Relaxed surfaces of VMg4O5 (I4/m)

Miller indices refer to the conventional cell with roughly a = 6.7 Å, c = 4.2 Å. A slab's termination, or an adsorbate's site, needn't be the most stable one. Unless it was free, the lattice is the bulk crystal's, which may come from another functional.

A (001) slab with H2O added as an adsorbate (H2Mg32O41V8), relaxed in r2SCAN+U with the first 20 atoms held:
83
Lattice="9.4637 0 0 0 9.4637 0 0 0 20.9168" pbc="T T F"
V 4.728 -0.001 6.005
O 9.461 0 5.991
O 6.667 0.96 6.034
O 3.767 1.936 6.035
O 0.958 2.793 6.034
O 7.521 3.771 6.035
O 4.727 4.73 5.99
V 9.461 4.733 6.005
O 1.934 5.692 6.034
O 8.501 6.67 6.033
O 5.689 7.524 6.034
O 2.79 8.502 6.035
Mg 1.889 0.941 6.077
Mg 8.519 1.895 6.077
Mg 5.669 2.838 6.077
Mg 2.835 3.792 6.076
Mg 6.622 5.671 6.077
Mg 3.788 6.625 6.077
Mg 0.936 7.571 6.077
Mg 7.566 8.522 6.077
Mg 6.627 0.943 8.145
Mg 3.783 1.896 8.146
Mg 0.94 2.833 8.146
Mg 7.563 3.787 8.146
O 9.461 4.732 8.115
Mg 1.893 5.676 8.146
Mg 8.517 6.63 8.146
Mg 5.673 7.565 8.145
Mg 2.829 8.519 8.145
O 4.727 9.462 8.114
V 9.46 0.001 8.154
O 1.928 0.952 8.165
O 8.507 1.931 8.163
O 5.681 2.801 8.162
O 2.797 3.78 8.165
V 4.728 4.731 8.151
O 6.66 5.685 8.164
O 3.773 6.661 8.164
O 0.95 7.533 8.166
O 7.53 8.508 8.164
O 7.529 3.78 10.249
O 5.68 7.529 10.249
O 9.46 0.003 10.304
Mg 1.888 0.942 10.276
O 6.657 0.953 10.25
O 3.776 1.928 10.252
Mg 8.517 1.893 10.273
O 0.953 2.802 10.254
Mg 5.674 2.831 10.27
Mg 2.83 3.784 10.271
O 4.725 4.73 10.302
V 9.461 4.73 10.266
O 1.924 5.691 10.262
Mg 6.625 5.673 10.268
Mg 3.785 6.626 10.269
O 8.515 6.663 10.259
Mg 0.936 7.573 10.274
O 2.793 8.506 10.257
Mg 7.567 8.523 10.274
V 4.731 9.463 10.262
Mg 6.632 0.936 12.344
Mg 3.793 1.895 12.337
Mg 0.933 2.831 12.341
Mg 7.566 3.786 12.337
Mg 1.897 5.655 12.342
Mg 8.5 6.616 12.34
Mg 5.676 7.568 12.337
Mg 2.865 8.531 12.322
O 1.95 0.957 12.388
O 8.496 1.948 12.369
O 5.688 2.792 12.381
O 2.79 3.767 12.384
V 4.731 4.728 12.411
O 9.46 4.733 12.426
O 6.663 5.685 12.378
O 3.771 6.67 12.382
O 7.517 8.491 12.362
O 4.735 9.463 12.424
V 9.453 0.006 12.463
O 0.97 7.509 12.45
H 0.704 8.132 14.126
O 0.274 8.871 14.63
H 0.989 9.359 15.053

A (001) slab with H2O added as an adsorbate (H2Mg32O41V8), relaxed in r2SCAN+U with the first 20 atoms held:
83
Lattice="9.4637 0 0 0 9.4637 0 0 0 20.9168" pbc="T T F"
V 4.728 -0.001 6.005
O 9.461 0 5.991
O 6.667 0.96 6.034
O 3.767 1.936 6.035
O 0.958 2.793 6.034
O 7.521 3.771 6.035
O 4.727 4.73 5.99
V 9.461 4.733 6.005
O 1.934 5.692 6.034
O 8.501 6.67 6.033
O 5.689 7.524 6.034
O 2.79 8.502 6.035
Mg 1.889 0.941 6.077
Mg 8.519 1.895 6.077
Mg 5.669 2.838 6.077
Mg 2.835 3.792 6.076
Mg 6.622 5.671 6.077
Mg 3.788 6.625 6.077
Mg 0.936 7.571 6.077
Mg 7.566 8.522 6.077
Mg 6.625 0.943 8.146
Mg 3.784 1.896 8.146
Mg 0.941 2.833 8.145
Mg 7.563 3.787 8.143
O 9.46 4.732 8.112
Mg 1.895 5.676 8.145
Mg 8.517 6.629 8.144
Mg 5.671 7.566 8.146
O 4.727 9.462 8.124
V 9.46 0 8.152
O 1.928 0.951 8.165
O 8.506 1.93 8.162
O 5.681 2.8 8.163
O 2.798 3.778 8.162
V 4.727 4.732 8.151
O 6.658 5.685 8.162
O 3.774 6.664 8.165
O 0.951 7.533 8.164
Mg 2.83 8.519 8.151
O 7.528 8.51 8.162
O 0.95 2.804 10.246
O 7.53 3.777 10.249
O 8.504 6.66 10.247
O 9.457 -0.001 10.3
Mg 1.896 0.939 10.276
O 6.657 0.952 10.253
O 3.78 1.93 10.254
Mg 8.519 1.898 10.267
Mg 5.674 2.834 10.269
Mg 2.83 3.789 10.266
O 4.729 4.733 10.299
V 9.46 4.731 10.26
O 1.927 5.684 10.251
Mg 6.628 5.672 10.264
Mg 3.778 6.637 10.28
O 5.681 7.534 10.254
Mg 0.941 7.567 10.274
O 2.798 8.509 10.274
Mg 7.567 8.52 10.268
V 4.724 9.462 10.281
Mg 6.641 0.95 12.339
Mg 3.779 1.911 12.332
Mg 0.937 2.835 12.335
Mg 7.57 3.791 12.337
Mg 1.885 5.663 12.333
Mg 8.522 6.621 12.336
Mg 5.687 7.553 12.316
V 9.46 0.001 12.412
O 1.927 0.98 12.358
O 8.499 1.938 12.377
O 5.692 2.797 12.379
O 2.791 3.774 12.377
V 4.731 4.728 12.406
O 9.46 4.725 12.421
O 6.67 5.69 12.377
O 3.776 6.659 12.389
O 0.937 7.511 12.374
Mg 2.77 8.51 12.434
O 7.525 8.499 12.378
O 4.767 0.018 12.473
H 4.117 9.085 14.057
O 3.335 8.716 14.548
H 3.598 7.825 14.799
